Relaxed structures from a DFT study of WCl6 adsorbed on bare NiAl(110)

They can include metastable forms and reference structures, such as a clean host or a free molecule. Learned potentials proposed many of the starting structures, and made any amorphous part.

A slab (Al32Cl6Ni32W), relaxed in r2SCAN+rVV10 with the first 32 atoms held:
71
Lattice="11.4299 0 0 -5.7149 8.0822 0 0 0 27" pbc="T T F"
Al 1.429 0 5
Al 4.286 0 5
Al 7.144 0 5
Al 10.001 0 5
Ni 0 2.021 5
Ni 2.857 2.021 5
Ni 5.715 2.021 5
Ni 8.572 2.021 5
Al -1.429 4.041 5
Al 1.429 4.041 5
Al 4.286 4.041 5
Al 7.144 4.041 5
Ni -2.857 6.062 5
Ni 0 6.062 5
Ni 2.857 6.062 5
Ni 5.715 6.062 5
Ni 0 0 7.021
Ni 2.857 0 7.021
Ni 5.715 0 7.021
Ni 8.572 0 7.021
Al -1.429 2.021 7.021
Al 1.429 2.021 7.021
Al 4.286 2.021 7.021
Al 7.144 2.021 7.021
Ni -2.857 4.041 7.021
Ni 0 4.041 7.021
Ni 2.857 4.041 7.021
Ni 5.715 4.041 7.021
Al -4.286 6.062 7.021
Al -1.429 6.062 7.021
Al 1.429 6.062 7.021
Al 4.286 6.062 7.021
Al 1.406 0.018 9.005
Al 4.291 0.011 9.001
Al 7.15 0.002 8.967
Al 10.016 0.018 9.037
Ni 8.562 2.023 8.977
Al -1.422 4.053 8.999
Al 7.106 4.054 9.035
Ni -2.863 6.065 8.974
Ni 0.005 2.043 9.116
Ni 2.88 2.04 9.059
Ni 5.702 2.046 9.07
Al 1.441 4.056 9.05
Al 4.305 4.05 9.063
Ni 0.002 6.081 9.073
Ni 2.89 6.052 9.053
Ni 5.687 6.073 9.122
Ni 2.857 0.012 10.85
Ni 5.766 0.025 10.858
Ni -2.856 4.044 10.851
Ni -0.054 4.059 10.909
Ni 2.798 8.079 10.869
Ni -5.695 8.058 10.968
Al 7.204 1.997 11.089
Al 9.947 2.025 11.13
Al 1.451 2.075 11.142
Ni 2.917 4.039 11.077
Ni 5.742 4.043 11.125
Al -4.216 6.086 11.077
Al -1.483 6.116 11.123
Al 1.436 6.065 11.129
Al 4.284 1.953 11.222
Al 4.248 6.119 11.265
Cl -0.18 5.38 12.949
Cl 0.098 1.293 12.97
W 3.856 3.982 13.234
Cl 6.21 4.007 13.379
Cl 4.104 1.622 13.596
Cl 4.039 6.326 13.667
Cl 2.117 3.898 14.687

A slab (Al32Cl6Ni32W, net moment 1 μB), relaxed in r2SCAN+rVV10 with the first 32 atoms held:
71
Lattice="11.4299 0 0 -5.7149 8.0822 0 0 0 27" pbc="T T F"
Al 1.429 0 5
Al 4.286 0 5
Al 7.144 0 5
Al 10.001 0 5
Ni 0 2.021 5
Ni 2.857 2.021 5
Ni 5.715 2.021 5
Ni 8.572 2.021 5
Al -1.429 4.041 5
Al 1.429 4.041 5
Al 4.286 4.041 5
Al 7.144 4.041 5
Ni -2.857 6.062 5
Ni 0 6.062 5
Ni 2.857 6.062 5
Ni 5.715 6.062 5
Ni 0 0 7.021
Ni 2.857 0 7.021
Ni 5.715 0 7.021
Ni 8.572 0 7.021
Al -1.429 2.021 7.021
Al 1.429 2.021 7.021
Al 4.286 2.021 7.021
Al 7.144 2.021 7.021
Ni -2.857 4.041 7.021
Ni 0 4.041 7.021
Ni 2.857 4.041 7.021
Ni 5.715 4.041 7.021
Al -4.286 6.062 7.021
Al -1.429 6.062 7.021
Al 1.429 6.062 7.021
Al 4.286 6.062 7.021
Al 1.43 0.004 8.989
Al 9.999 0.007 9.016
Ni 0.013 2.029 9.045
Ni 8.571 2.029 8.972
Al -1.445 4.044 8.987
Al 4.327 4.041 9.038
Ni -2.862 6.059 8.967
Al -1.431 8.078 9.016
Al 1.432 8.081 8.989
Ni 2.861 2.036 9.082
Ni 5.698 2.027 9.079
Al 1.431 4.043 9.081
Al 7.121 4.042 9.055
Ni 2.866 6.048 9.085
Ni 0.014 6.053 9.053
Ni 5.697 6.056 9.082
Ni 0.032 0.019 10.881
Ni 2.823 0.013 10.873
Ni -2.835 4.045 10.897
Ni -0.147 4.039 10.89
Ni 0.033 8.069 10.88
Ni 2.828 8.074 10.875
Ni 2.988 4.043 10.967
Al 7.202 1.984 11.076
Al 9.953 1.992 11.115
Ni 5.759 4.044 11.123
Al -4.227 6.102 11.08
Al -1.479 6.096 11.11
Al 1.412 2.044 11.236
Al 4.289 1.952 11.217
Al 1.415 6.046 11.229
Al 4.289 6.132 11.229
W 3.636 4.03 13.34
Cl 6.044 4.034 13.374
Cl 1.383 5.566 13.434
Cl 4.3 1.668 13.548
Cl 1.409 2.507 13.452
Cl 4.288 6.401 13.556
Cl 3.184 4.053 15.629

A slab (Al32Cl6Ni32W), relaxed in rev-vdW-DF2 with the first 32 atoms held:
71
Lattice="11.5225 0 0 -5.7612 8.1476 0 0 0 27.2187" pbc="T T F"
Al 1.441 0 5.04
Al 4.321 0 5.04
Al 7.202 0 5.04
Al 10.082 0 5.04
Ni 0 2.037 5.04
Ni 2.88 2.037 5.04
Ni 5.761 2.037 5.04
Ni 8.641 2.037 5.04
Al -1.441 4.074 5.04
Al 1.441 4.074 5.04
Al 4.321 4.074 5.04
Al 7.202 4.074 5.04
Ni -2.88 6.111 5.04
Ni 0 6.111 5.04
Ni 2.88 6.111 5.04
Ni 5.761 6.111 5.04
Ni 0 0 7.078
Ni 2.88 0 7.078
Ni 5.761 0 7.078
Ni 8.641 0 7.078
Al -1.441 2.037 7.078
Al 1.441 2.037 7.078
Al 4.321 2.037 7.078
Al 7.202 2.037 7.078
Ni -2.88 4.074 7.078
Ni 0 4.074 7.078
Ni 2.88 4.074 7.078
Ni 5.761 4.074 7.078
Al -4.321 6.111 7.078
Al -1.441 6.111 7.078
Al 1.441 6.111 7.078
Al 4.321 6.111 7.078
Ni 8.638 2.038 9.046
Ni -2.885 6.114 9.042
Al 1.441 0.007 9.061
Al 10.081 0.005 9.088
Ni 0.012 2.046 9.117
Al -1.463 4.076 9.059
Al 4.363 4.074 9.113
Al 7.18 4.074 9.131
Ni 0.013 6.102 9.125
Al -1.442 8.146 9.087
Al 1.444 8.142 9.061
Ni 5.747 2.045 9.155
Ni 2.885 2.057 9.151
Al 1.445 4.076 9.157
Ni 2.891 6.092 9.16
Ni 5.744 6.103 9.153
Ni 0.032 0.025 10.971
Ni 2.848 0.01 10.96
Ni -2.861 4.079 10.993
Ni -0.149 4.072 10.971
Ni 0.032 8.13 10.968
Ni 2.854 8.143 10.962
Ni 3.02 4.075 11.071
Al 7.256 2 11.185
Al 10.037 2.011 11.225
Ni 5.803 4.077 11.209
Al -1.486 6.143 11.222
Al -4.267 6.152 11.186
Al 4.324 1.965 11.31
Al 1.429 2.065 11.331
Al 1.428 6.094 11.322
Al 4.326 6.184 11.325
W 3.662 4.066 13.438
Cl 6.078 4.067 13.489
Cl 1.435 5.598 13.548
Cl 1.45 2.545 13.566
Cl 4.333 1.698 13.657
Cl 4.329 6.443 13.666
Cl 3.219 4.09 15.738

A slab (Al32Cl6Ni32W, net moment 1.2 μB), relaxed in vdW-DF2 with the first 32 atoms held:
71
Lattice="11.7522 0 0 -5.8761 8.3101 0 0 0 27.7614" pbc="T T F"
Al 1.469 0 5.141
Al 4.407 0 5.141
Al 7.346 0 5.141
Al 10.283 0 5.141
Ni 0 2.078 5.141
Ni 2.938 2.078 5.141
Ni 5.876 2.078 5.141
Ni 8.814 2.078 5.141
Al -1.469 4.155 5.141
Al 1.469 4.155 5.141
Al 4.407 4.155 5.141
Al 7.346 4.155 5.141
Ni -2.938 6.233 5.141
Ni 0 6.233 5.141
Ni 2.938 6.233 5.141
Ni 5.876 6.233 5.141
Ni 0 0 7.219
Ni 2.938 0 7.219
Ni 5.876 0 7.219
Ni 8.814 0 7.219
Al -1.469 2.078 7.219
Al 1.469 2.078 7.219
Al 4.407 2.078 7.219
Al 7.346 2.078 7.219
Ni -2.938 4.155 7.219
Ni 0 4.155 7.219
Ni 2.938 4.155 7.219
Ni 5.876 4.155 7.219
Al -4.407 6.233 7.219
Al -1.469 6.233 7.219
Al 1.469 6.233 7.219
Al 4.407 6.233 7.219
Ni 8.771 2.078 9.201
Al -1.484 4.154 9.244
Ni -2.923 6.237 9.227
Al 1.46 8.302 9.234
Al 1.469 0.018 9.278
Al 10.285 0.022 9.293
Ni 0.035 2.089 9.34
Ni 5.853 2.107 9.306
Al 1.502 4.169 9.309
Al 4.425 4.167 9.341
Al 7.311 4.171 9.315
Ni -0.01 6.226 9.262
Ni 2.963 6.219 9.295
Ni 5.846 6.246 9.348
Al -1.441 8.309 9.252
Ni 2.971 2.1 9.352
Ni 8.74 0.032 11.183
Ni -2.902 4.196 11.2
Ni -0.08 4.197 11.178
Ni -2.838 8.258 11.151
Ni 0.029 8.293 11.207
Ni 5.869 8.283 11.25
Al 7.376 2.076 11.422
Al 10.197 2.117 11.391
Ni 5.885 4.17 11.427
Al 1.446 6.226 11.403
Al -4.34 6.252 11.359
Al 1.486 2.171 11.487
Ni 3.013 4.178 11.451
Al 4.419 1.993 11.62
Al 4.348 6.342 11.597
Al -1.462 6.227 11.954
Cl 0.598 1.203 13.392
W 3.887 4.219 13.71
Cl 4.158 1.782 14.048
Cl 6.289 4.262 13.955
Cl 4.053 6.663 14.047
Cl -1.412 6.28 14.139
Cl 2.023 4.206 15.083

A slab (Al32Cl6Ni32W), relaxed in rev-vdW-DF2 with the first 32 atoms held:
71
Lattice="11.5225 0 0 -5.7612 8.1476 0 0 0 27.2187" pbc="T T F"
Al 1.441 0 5.04
Al 4.321 0 5.04
Al 7.202 0 5.04
Al 10.082 0 5.04
Ni 0 2.037 5.04
Ni 2.88 2.037 5.04
Ni 5.761 2.037 5.04
Ni 8.641 2.037 5.04
Al -1.441 4.074 5.04
Al 1.441 4.074 5.04
Al 4.321 4.074 5.04
Al 7.202 4.074 5.04
Ni -2.88 6.111 5.04
Ni 0 6.111 5.04
Ni 2.88 6.111 5.04
Ni 5.761 6.111 5.04
Ni 0 0 7.078
Ni 2.88 0 7.078
Ni 5.761 0 7.078
Ni 8.641 0 7.078
Al -1.441 2.037 7.078
Al 1.441 2.037 7.078
Al 4.321 2.037 7.078
Al 7.202 2.037 7.078
Ni -2.88 4.074 7.078
Ni 0 4.074 7.078
Ni 2.88 4.074 7.078
Ni 5.761 4.074 7.078
Al -4.321 6.111 7.078
Al -1.441 6.111 7.078
Al 1.441 6.111 7.078
Al 4.321 6.111 7.078
Ni 2.915 2.032 9.135
Ni 5.765 2.042 9.125
Ni 8.614 2.016 9.147
Al -1.446 4.077 9.1
Al 1.429 4.051 9.091
Al 4.334 4.067 9.078
Al 7.205 4.075 9.058
Ni -2.9 6.115 9.114
Ni 0.001 6.091 9.086
Ni 2.896 6.08 9.138
Al -4.335 8.132 9.11
Al -1.426 8.134 9.069
Al 1.425 8.135 9.062
Al 4.324 8.141 9.101
Ni -0.012 2.023 9.193
Ni 5.764 6.111 9.187
Ni 5.803 4.043 11.036
Ni -0.049 4.114 11.038
Ni 2.914 4.066 10.965
Ni 8.603 4.082 10.985
Ni -2.814 8.129 10.994
Ni -0.008 8.134 10.992
Ni 2.809 8.118 10.973
Ni 5.74 8.105 11.064
Al 1.497 1.927 11.162
Al 10.03 2.102 11.22
Al -1.441 6.105 11.236
Al 1.408 6.152 11.158
Al 7.188 1.988 11.329
Al -4.294 6.146 11.347
Al 4.309 6.071 11.314
Al 4.362 1.985 11.351
Cl 1.343 3.45 12.89
Cl 10.607 0.892 13.079
W 5.828 4.068 13.297
Cl 7.525 2.507 13.843
Cl 4.112 5.674 13.778
Cl 7.35 5.834 13.825
Cl 4.317 2.319 13.857

A slab (Al32Cl6Ni32W), relaxed in vdW-DF2 with the first 32 atoms held:
71
Lattice="11.7522 0 0 -5.8761 8.3101 0 0 0 27.7614" pbc="T T F"
Al 1.469 0 5.141
Al 4.407 0 5.141
Al 7.346 0 5.141
Al 10.283 0 5.141
Ni 0 2.078 5.141
Ni 2.938 2.078 5.141
Ni 5.876 2.078 5.141
Ni 8.814 2.078 5.141
Al -1.469 4.155 5.141
Al 1.469 4.155 5.141
Al 4.407 4.155 5.141
Al 7.346 4.155 5.141
Ni -2.938 6.233 5.141
Ni 0 6.233 5.141
Ni 2.938 6.233 5.141
Ni 5.876 6.233 5.141
Ni 0 0 7.219
Ni 2.938 0 7.219
Ni 5.876 0 7.219
Ni 8.814 0 7.219
Al -1.469 2.078 7.219
Al 1.469 2.078 7.219
Al 4.407 2.078 7.219
Al 7.346 2.078 7.219
Ni -2.938 4.155 7.219
Ni 0 4.155 7.219
Ni 2.938 4.155 7.219
Ni 5.876 4.155 7.219
Al -4.407 6.233 7.219
Al -1.469 6.233 7.219
Al 1.469 6.233 7.219
Al 4.407 6.233 7.219
Ni -0.008 6.213 9.25
Al 1.482 0.005 9.273
Al 10.278 0.004 9.296
Ni 2.974 2.095 9.32
Ni 5.848 2.088 9.275
Ni 8.799 2.065 9.299
Al 1.456 4.134 9.328
Al 7.324 4.149 9.278
Al -1.48 4.162 9.294
Al 4.459 4.164 9.258
Ni -2.964 6.223 9.278
Ni 2.939 6.212 9.255
Ni 5.918 6.234 9.302
Al -1.463 8.291 9.257
Al 1.449 8.297 9.252
Ni -0.008 2.072 9.425
Ni 3.081 4.149 11.176
Ni 8.749 4.172 11.233
Ni -5.804 8.263 11.215
Ni -2.882 8.297 11.227
Ni -0.029 8.291 11.216
Ni 2.826 8.25 11.224
Ni -0.101 4.207 11.294
Al 7.299 2.041 11.386
Ni 5.908 4.154 11.445
Al 1.435 6.241 11.394
Al 4.413 6.224 11.354
Al 1.544 2.002 11.471
Al 10.196 2.152 11.472
Al -1.484 6.231 11.483
Al 4.453 2.011 11.678
Al -4.371 6.279 11.688
Cl 10.349 0.871 13.356
Cl 1.185 3.221 13.371
W 5.901 4.2 13.805
Cl 4.544 2.135 14.128
Cl 7.269 6.27 14.126
Cl 4.092 5.429 14.633
Cl 7.688 3.023 14.725
